Relaxed point defects in InNbO3 (R-3)

Each is one defect in a periodic cell, named by the atoms that it adds and removes. Nearby atoms may have rearranged, and its site needn't be the most stable one. Unless it was free, the lattice is the bulk crystal's, which may come from another functional.

One interstitial H atom (HIn12Nb12O36, charge -1), loosely relaxed in r2SCAN+rVV10:
61
Lattice="5.2734 -9.1338 0 -2.6367 -7.6115 6.9787 -7.9101 -1.5223 -6.9787" pbc="T T T"
O -4.301 -7.782 -5.869
O -6.956 -3.186 -5.909
In -2.599 -10.697 -4.519
In -5.285 -6.113 -4.36
In -5.227 -8.998 -2.623
In -7.824 -4.8 -2.594
In -0.017 -9.155 -2.515
In -2.546 -4.564 -2.528
H -3.668 -11.471 -2.039
O -6.126 -10.651 -1.288
O -3.586 -11.978 -1.197
O -8.656 -9.153 -1.155
O -3.63 -15.393 -1.11
O -6.021 -13.678 -1.068
O -1.013 -10.794 -1.059
O -3.315 -9.166 -1.077
O 1.93 -9.144 -1.11
O -6.268 -7.412 -1.113
O -0.969 -7.448 -1.113
O -3.653 -6.256 -1.118
O 1.635 -6.243 -1.133
O -6.005 -4.592 -1.087
O -0.681 -4.573 -1.079
O -3.621 -2.875 -1.138
O -1.006 -1.711 -1.129
Nb -2.657 -7.587 -0.161
Nb 0 -12.187 -0.147
Nb -7.958 -7.716 -0.145
Nb 2.658 -7.58 -0.149
Nb -5.486 -12.096 -0.045
Nb -7.723 -10.772 -0.016
Nb 0.062 -2.975 -0.045
Nb -5.236 -15.16 0.147
Nb 2.643 -10.647 0.112
Nb -0.015 -6.049 0.129
Nb -5.338 -6.109 0.182
Nb -2.63 -10.626 0.252
O -7.175 -9.165 1.046
O -4.307 -16.623 1.11
O -4.518 -13.696 1.111
O 0.689 -13.685 1.109
O -1.675 -12.05 1.137
O -4.344 -10.813 1.123
O 0.964 -10.842 1.108
O 3.351 -9.12 1.089
O -4.295 -7.453 1.128
O 0.999 -7.43 1.105
O -1.687 -6.258 1.113
O 0.7 -4.546 1.139
O -1.656 -2.882 1.12
O -1.699 -15.422 1.158
O -1.949 -9.104 1.168
O -6.986 -12.095 1.324
In -5.364 -9.118 2.546
In 0.084 -9.071 2.548
In -2.656 -4.55 2.536
In -2.663 -13.731 2.566
In 0.013 -12.232 4.425
In -2.665 -7.613 4.433
O 1.666 -15.03 5.836
O -0.917 -10.539 5.849

One interstitial H atom (HIn12Nb12O36, atomic moments summing to 0.9 μB), loosely relaxed in r2SCAN+rVV10:
61
Lattice="5.2734 -9.1338 0 -2.6367 -7.6115 6.9787 -7.9101 -1.5223 -6.9787" pbc="T T T"
O -4.305 -7.781 -5.871
O -6.963 -3.192 -5.923
In -2.627 -10.712 -4.519
In -5.293 -6.139 -4.393
In -5.259 -9.028 -2.576
In -7.808 -4.818 -2.61
In -0.018 -9.142 -2.531
In -2.595 -4.579 -2.541
H -3.649 -11.486 -2.046
O -3.589 -11.979 -1.193
O -6.199 -10.717 -1.199
O -1.01 -1.703 -1.152
O -3.635 -15.405 -1.114
O -6.011 -13.685 -1.067
O -1.024 -10.794 -1.074
O -3.329 -9.165 -1.067
O -8.653 -9.147 -1.109
O 1.935 -9.144 -1.123
O -6.255 -7.421 -1.1
O -0.964 -7.445 -1.106
O -3.655 -6.253 -1.113
O 1.632 -6.24 -1.132
O -5.992 -4.598 -1.097
O -0.692 -4.582 -1.098
O -3.615 -2.873 -1.139
Nb -0.005 -12.184 -0.177
Nb -2.647 -7.588 -0.167
Nb 2.647 -7.592 -0.185
Nb -7.933 -7.657 -0.133
Nb 0.028 -3.008 -0.15
Nb -5.437 -12.141 -0.048
Nb -7.828 -10.7 0.061
Nb 2.635 -10.651 0.139
Nb -5.251 -15.197 0.162
Nb -5.307 -6.096 0.202
Nb -0.003 -6.064 0.167
Nb -2.615 -10.617 0.26
O -4.299 -16.609 1.135
O -4.502 -13.688 1.082
O 0.691 -13.671 1.111
O -1.658 -12.042 1.133
O -4.326 -10.845 1.126
O 0.958 -10.832 1.102
O -7.188 -9.15 1.082
O 3.349 -9.113 1.082
O -4.283 -7.445 1.139
O 1.008 -7.435 1.112
O -1.687 -6.25 1.117
O 0.705 -4.537 1.118
O -1.642 -2.876 1.106
O -1.695 -15.411 1.156
O -6.969 -12.073 1.25
O -1.941 -9.095 1.174
In -2.647 -4.533 2.537
In -2.651 -13.706 2.573
In -5.327 -9.11 2.573
In 0.08 -9.096 2.566
In 0.015 -12.22 4.408
In -2.638 -7.599 4.421
O 1.677 -15.026 5.839
O -0.922 -10.517 5.839

One interstitial H atom (HIn28Nb28O84, charge +1), loosely relaxed in r2SCAN+rVV10:
141
Lattice="10.5468 9.1338 0 -2.6367 13.7007 0 2.6367 7.6115 13.9573" pbc="T T T"
Nb 0.012 3.036 0.174
Nb 2.642 7.609 0.182
Nb 7.912 7.603 0.182
Nb 0.004 12.17 0.181
Nb 5.28 12.173 0.182
Nb 2.642 16.738 0.174
Nb 7.921 16.74 0.181
O 1.001 1.663 1.106
O 0.702 4.581 1.11
O 3.637 6.233 1.106
O 0.957 7.434 1.112
O 6.227 7.433 1.107
O 8.612 9.146 1.11
O 3.341 9.153 1.11
O 0.999 10.802 1.112
O 6.271 10.798 1.11
O -1.684 12.001 1.107
O 3.593 12.009 1.109
O 8.87 12.001 1.107
O 0.702 13.717 1.108
O 5.984 13.72 1.104
O 3.639 15.371 1.11
O 8.908 15.361 1.11
O 0.958 16.57 1.104
O 6.225 16.584 1.106
O 3.351 18.286 1.098
O 8.613 18.284 1.112
O 6.255 19.908 1.111
In 2.646 4.565 2.538
In 0.01 9.134 2.549
In 5.278 9.133 2.537
In 2.627 13.703 2.54
In 7.954 13.676 2.516
In 5.268 18.257 2.471
In 7.917 22.833 2.545
In 5.41 14.922 4.338
In 2.661 10.652 4.424
In 7.913 10.655 4.418
In 0.009 15.22 4.416
In 10.532 15.216 4.408
In 7.912 19.791 4.43
In 2.603 19.866 4.443
H 4.303 17.434 4.898
O 4.315 16.97 5.759
O 1.939 6.078 5.865
O 4.314 7.786 5.891
O 1.642 8.994 5.875
O 6.915 8.983 5.879
O 4.588 10.617 5.894
O 6.962 12.347 5.875
O 1.701 12.358 5.865
O 4.299 13.509 5.858
O 9.559 13.541 5.87
O 1.949 15.226 5.885
O 7.226 15.179 5.859
O -0.945 16.922 5.869
O 9.586 16.924 5.857
O 1.667 18.135 5.894
O 6.898 18.123 5.89
O 4.591 19.763 5.913
O 9.855 19.781 5.867
O 6.964 21.474 5.885
O 9.559 22.689 5.872
O 7.219 24.325 5.87
Nb 2.622 7.634 6.821
Nb 0.012 12.187 6.797
Nb 5.291 12.153 6.829
Nb 10.548 12.168 6.795
Nb 7.91 16.727 6.784
Nb 5.275 21.335 6.808
Nb 2.532 16.744 6.915
Nb 2.661 13.69 7.147
Nb -0.035 18.31 7.136
Nb 5.27 9.127 7.195
Nb 7.922 13.692 7.176
Nb 5.331 18.315 7.233
Nb 10.532 18.28 7.166
Nb 7.918 22.831 7.173
O 3.315 6.113 8.104
O 0.979 7.771 8.099
O 3.582 8.962 8.118
O 0.686 10.683 8.098
O 5.977 10.668 8.123
O 3.637 12.33 8.107
O 8.917 12.324 8.103
O 0.984 13.537 8.089
O 6.241 13.517 8.11
O 11.496 13.543 8.09
O 3.399 15.25 8.056
O 8.608 15.251 8.089
O 0.971 16.892 8.107
O 6.261 16.864 8.089
O 3.624 18.037 8.093
O 8.85 18.093 8.087
O 3.635 21.461 8.115
O 8.926 21.476 8.107
O 6.23 22.665 8.104
O 8.607 24.381 8.1
O 5.993 19.827 8.151
In 2.621 10.67 9.559
In 7.928 10.658 9.567
In -0.035 15.175 9.575
In 5.291 15.21 9.55
In 10.538 15.24 9.554
In 2.627 19.801 9.56
In 7.99 19.808 9.58
In 2.64 7.601 11.409
In 5.276 12.17 11.397
In 2.65 16.728 11.407
In 7.913 16.742 11.403
In 5.283 21.299 11.405
In 10.561 21.305 11.416
In 7.917 25.877 11.405
O 4.288 10.496 12.834
O 1.95 12.148 12.838
O 7.22 12.148 12.836
O 4.33 13.866 12.84
O 9.6 13.869 12.833
O 1.652 15.067 12.842
O 6.922 15.072 12.835
O 4.582 16.717 12.841
O 9.855 16.711 12.842
O 1.693 18.425 12.84
O 6.966 18.436 12.84
O 12.239 18.427 12.839
O 4.284 19.633 12.837
O 9.564 19.633 12.84
O 1.95 21.28 12.835
O 7.222 21.283 12.837
O 4.333 22.996 12.838
O 9.605 22.999 12.843
O 6.925 24.199 12.832
O 9.863 25.845 12.838
O 9.557 28.763 12.847
Nb 2.648 13.693 13.769
Nb 7.912 13.697 13.758
Nb 5.28 18.264 13.769
Nb 10.553 18.257 13.768
Nb 2.644 22.825 13.765
Nb 7.916 22.828 13.764
Nb 10.556 27.391 13.768

One interstitial H atom (HIn12Nb12O36, charge +1), loosely relaxed in HSE06:
61
Lattice="5.2734 -9.1338 0 -2.6367 -7.6115 6.9787 -7.9101 -1.5223 -6.9787" pbc="T T T"
O -4.287 -7.796 -5.885
O -6.963 -3.206 -5.893
In -2.669 -10.652 -4.496
In -5.293 -6.163 -4.435
In -0.014 -9.134 -2.551
In -7.781 -4.849 -2.626
In -2.645 -4.576 -2.567
In -5.289 -9.069 -2.524
H -3.617 -11.492 -2.059
O -3.612 -11.939 -1.201
O -3.635 -15.435 -1.108
O -5.953 -13.694 -1.077
O -6.265 -10.823 -1.087
O -1.033 -10.815 -1.082
O -8.576 -9.15 -1.108
O 1.96 -9.145 -1.117
O -6.251 -7.409 -1.084
O -0.974 -7.431 -1.094
O -3.655 -6.269 -1.104
O 1.62 -6.266 -1.129
O -5.951 -4.598 -1.097
O -0.694 -4.598 -1.109
O -3.622 -2.846 -1.128
O -1.024 -1.715 -1.141
O -3.313 -9.156 -1.048
Nb -0.003 -12.179 -0.19
Nb -2.643 -7.585 -0.166
Nb 2.634 -7.602 -0.202
Nb -0.029 -3.057 -0.198
Nb -7.896 -7.612 -0.117
Nb -5.39 -12.176 -0.048
Nb -5.268 -15.227 0.145
Nb -7.964 -10.622 0.118
Nb 2.63 -10.65 0.16
Nb -5.274 -6.08 0.209
Nb 0.006 -6.093 0.179
Nb -2.587 -10.604 0.253
O -4.288 -16.588 1.122
O -1.671 -15.419 1.142
O -4.545 -13.686 1.074
O 0.679 -13.663 1.104
O -6.937 -12.017 1.12
O -1.628 -12.016 1.12
O -4.275 -10.917 1.112
O 0.971 -10.842 1.095
O -7.25 -9.132 1.115
O 3.331 -9.108 1.076
O -4.262 -7.413 1.14
O 1.032 -7.418 1.116
O -1.663 -6.275 1.113
O 0.68 -4.541 1.089
O -1.629 -2.856 1.101
O -1.952 -9.095 1.171
In -2.652 -13.673 2.582
In -5.305 -9.108 2.59
In 0.08 -9.117 2.591
In -2.645 -4.538 2.552
In 0.013 -12.188 4.403
In -2.631 -7.612 4.394
O 1.667 -15.009 5.844
O -0.981 -10.459 5.859

One interstitial H atom (HIn12Nb12O36, atomic moments summing to 0.9 μB), loosely relaxed in HSE06:
61
Lattice="5.2734 -9.1338 0 -2.6367 -7.6115 6.9787 -7.9101 -1.5223 -6.9787" pbc="T T T"
O -4.289 -7.796 -5.88
O -6.957 -3.204 -5.932
In -2.624 -10.714 -4.527
In -5.287 -6.133 -4.402
In -5.259 -9.033 -2.568
In -7.801 -4.828 -2.604
In -0.014 -9.138 -2.53
In -2.585 -4.572 -2.539
H -3.647 -11.487 -2.037
O -3.598 -11.964 -1.181
O -6.215 -10.735 -1.187
O -3.644 -15.427 -1.108
O -6.001 -13.683 -1.057
O -1.025 -10.811 -1.065
O -3.308 -9.158 -1.054
O -8.643 -9.142 -1.102
O 1.952 -9.139 -1.108
O -6.271 -7.408 -1.09
O -0.978 -7.43 -1.095
O -3.656 -6.273 -1.106
O 1.625 -6.26 -1.123
O -5.973 -4.593 -1.086
O -0.675 -4.577 -1.084
O -3.629 -2.856 -1.128
O -1.019 -1.722 -1.143
Nb -0.004 -12.183 -0.173
Nb -2.647 -7.586 -0.161
Nb 2.646 -7.591 -0.179
Nb -7.935 -7.662 -0.133
Nb 0.023 -3.004 -0.143
Nb -5.437 -12.147 -0.047
Nb -7.834 -10.698 0.054
Nb 2.636 -10.65 0.138
Nb -5.253 -15.197 0.156
Nb -5.302 -6.098 0.196
Nb -0.002 -6.063 0.164
Nb -2.609 -10.615 0.256
O -4.291 -16.589 1.124
O -1.679 -15.428 1.142
O -4.519 -13.699 1.073
O 0.674 -13.676 1.099
O -1.648 -12.022 1.127
O -4.31 -10.864 1.109
O 0.975 -10.846 1.094
O -7.207 -9.155 1.069
O 3.335 -9.118 1.073
O -4.277 -7.426 1.131
O 1.016 -7.413 1.106
O -1.669 -6.264 1.109
O 0.69 -4.538 1.107
O -1.637 -2.855 1.102
O -6.966 -12.049 1.237
O -1.956 -9.099 1.163
In -2.652 -4.536 2.537
In -2.655 -13.709 2.566
In -5.334 -9.114 2.57
In 0.079 -9.094 2.566
In 0.011 -12.219 4.408
In -2.639 -7.599 4.418
O 1.66 -15.013 5.847
O -0.941 -10.501 5.848

One interstitial H atom (HIn12Nb12O36, charge -1), loosely relaxed in HSE06:
61
Lattice="5.2734 -9.1338 0 -2.6367 -7.6115 6.9787 -7.9101 -1.5223 -6.9787" pbc="T T T"
O -4.282 -7.804 -5.88
O -6.966 -3.206 -5.913
In -2.591 -10.701 -4.53
In -5.264 -6.091 -4.37
In -5.236 -9.015 -2.614
In -7.816 -4.824 -2.585
In -0.012 -9.145 -2.51
In -2.529 -4.55 -2.526
H -3.658 -11.473 -2.021
O -6.142 -10.658 -1.28
O -3.586 -11.957 -1.183
O -8.638 -9.144 -1.155
O -3.646 -15.414 -1.107
O -6.014 -13.68 -1.056
O -1.015 -10.81 -1.052
O -3.29 -9.158 -1.067
O 1.95 -9.143 -1.097
O -6.285 -7.394 -1.105
O -0.98 -7.427 -1.103
O -3.658 -6.276 -1.11
O 1.626 -6.263 -1.125
O -5.984 -4.588 -1.081
O -0.664 -4.576 -1.069
O -3.636 -2.853 -1.129
O -1.018 -1.733 -1.116
Nb -2.657 -7.583 -0.159
Nb -0.001 -12.185 -0.15
Nb -5.49 -12.096 -0.051
Nb -7.957 -7.719 -0.146
Nb 2.657 -7.582 -0.147
Nb -7.724 -10.78 -0.019
Nb 0.054 -2.973 -0.04
Nb -5.239 -15.164 0.139
Nb 2.639 -10.648 0.119
Nb -0.012 -6.044 0.13
Nb -5.336 -6.109 0.18
Nb -2.624 -10.619 0.251
O -7.192 -9.169 1.031
O -4.294 -16.612 1.098
O -1.682 -15.436 1.149
O -4.539 -13.713 1.104
O 0.665 -13.685 1.099
O -1.661 -12.022 1.133
O 0.978 -10.859 1.103
O -4.329 -10.834 1.104
O 3.333 -9.123 1.082
O -4.287 -7.43 1.122
O 1.012 -7.405 1.102
O -1.669 -6.274 1.107
O 0.683 -4.541 1.133
O -1.652 -2.861 1.121
O -1.967 -9.102 1.162
O -6.975 -12.081 1.316
In -5.38 -9.123 2.54
In 0.082 -9.06 2.549
In -2.666 -4.553 2.533
In -2.673 -13.733 2.552
In 0.005 -12.234 4.424
In -2.662 -7.62 4.432
O 1.646 -15.019 5.838
O -0.934 -10.527 5.862

One In vacancy (In13Nb14O42), relaxed in r2SCAN+rVV10:
69
Lattice="-2.6367 -7.6115 6.9787 -7.9101 -1.5223 -6.9787 5.2734 -6.0892 -6.9787" pbc="T T T"
In -2.673 -10.76 -9.421
In 0.108 -6.069 -9.421
In -5.345 -6.006 -9.421
O -3.614 -8.966 -8.043
O -0.975 -7.781 -8.043
O -3.321 -6.087 -8.043
O -3.654 -12.392 -7.928
O 2.012 -6.102 -7.928
O -6.268 -4.34 -7.928
Nb -5.272 -9.151 -7.099
Nb 0.014 -9.124 -7.099
Nb -2.653 -4.56 -7.099
Nb -2.637 -7.612 -6.804
Nb -5.256 -12.191 -6.6
Nb 2.639 -7.59 -6.6
Nb -5.293 -3.053 -6.6
O -1.668 -8.975 -5.863
O -4.302 -7.769 -5.863
O -1.94 -6.091 -5.863
O -1.63 -12.306 -5.76
O -4.577 -10.582 -5.782
O 0.701 -10.64 -5.824
O -6.928 -8.987 -5.824
O 0.906 -7.806 -5.782
O -7.205 -6.136 -5.76
O -4.239 -4.446 -5.782
O 0.925 -4.393 -5.76
O -1.682 -3.207 -5.824
O -4.166 -13.36 -5.631
O 3.106 -6.061 -5.631
O -6.851 -3.413 -5.631
In -2.622 -10.596 -4.397
In -5.228 -6.132 -4.397
In -0.059 -6.107 -4.397
In 0.017 -9.217 -2.388
In -5.354 -9.107 -2.388
In -2.573 -4.511 -2.388
O -3.608 -11.976 -1.031
O -0.969 -10.857 -0.961
O -6.299 -10.808 -0.983
O 1.963 -9.185 -0.983
O -3.33 -9.14 -1.029
O -6.281 -7.433 -0.961
O -0.966 -7.448 -1.029
O 1.629 -6.271 -1.031
O -3.614 -6.247 -1.029
O -5.931 -4.588 -1.031
O -0.66 -4.544 -0.961
O -3.574 -2.841 -0.983
O 1.715 -12.078 -0.82
O -8.681 -9.147 -0.82
O -0.944 -1.61 -0.82
Nb -2.637 -7.612 -0.103
Nb 0.001 -12.204 0.057
Nb -7.933 -7.599 0.057
Nb 0.022 -3.031 0.057
Nb -2.648 -10.658 0.225
Nb -5.27 -6.079 0.225
Nb 0.007 -6.098 0.225
O 0.935 -10.761 1.24
O -7.15 -9.13 1.24
O -1.965 -9.116 1.159
O -4.276 -7.441 1.159
O -1.67 -6.277 1.159
O -1.696 -2.944 1.24
In -5.178 -9.131 2.592
In -0.05 -9.053 2.592
In -2.682 -4.651 2.592
In -2.637 -7.612 4.723
